Relaxed crystal structures

KBi(SeO4)2 (R-3), relaxed in r2SCAN:
{"group": "R-3", "cell": {"a": 5.275, "c": 23.305}, "sites": [["K", "3a", 0, 0, 0], ["Bi", "3b", 0, 0, 0.5], ["Se", "6c", 0, 0, 0.2516], ["O", "6c", 0, 0, 0.3208], ["O", "18f", 0.011, 0.3004, 0.7735]]}

LuBiO3 (R-3), relaxed in r2SCAN:
{"group": "R-3", "cell": {"a": 5.644, "c": 18.445}, "sites": [["Bi", "6c", 0, 0, 0.3845], ["Lu", "6c", 0, 0, 0.1633], ["O", "18f", 0.3272, -0.0029, 0.2303]]}

LaLuO3 (R-3), relaxed in r2SCAN:
{"group": "R-3", "cell": {"a": 5.89, "c": 15.47}, "sites": [["La", "6c", 0, 0, 0.3679], ["Lu", "6c", 0, 0, 0.1484], ["O", "18f", 0.3038, 0.0273, 0.2462]]}

BiInO3 (R-3), relaxed in r2SCAN:
{"group": "R-3", "cell": {"a": 5.831, "c": 14.599}, "sites": [["Bi", "6c", 0, 0, 0.3634], ["In", "6c", 0, 0, 0.1432], ["O", "18f", 0.2968, 0.0423, 0.2509]]}

Bi2O3 (R-3c), no spin, relaxed in r2SCAN:
{"group": "R-3c", "cell": {"a": 6.368, "c": 13.804}, "sites": [["Bi", "12c", 0, 0, 0.1352], ["O", "18e", 0.2495, 0, 0.25]]}

Ba2BiUO6 (R-3), relaxed in r2SCAN:
{"group": "R-3", "cell": {"a": 6.281, "c": 15.088}, "sites": [["Ba", "6c", 0, 0, 0.2511], ["Bi", "3a", 0, 0, 0], ["U", "3b", 0, 0, 0.5], ["O", "18f", 0.1037, 0.3512, 0.0859]]}

BiSbO3 (R-3), relaxed in r2SCAN:
{"group": "R-3", "cell": {"a": 6.395, "c": 13.618}, "sites": [["Bi", "6c", 0, 0, 0.3686], ["Sb", "6c", 0, 0, 0.1451], ["O", "18f", 0.2271, -0.024, 0.2448]]}
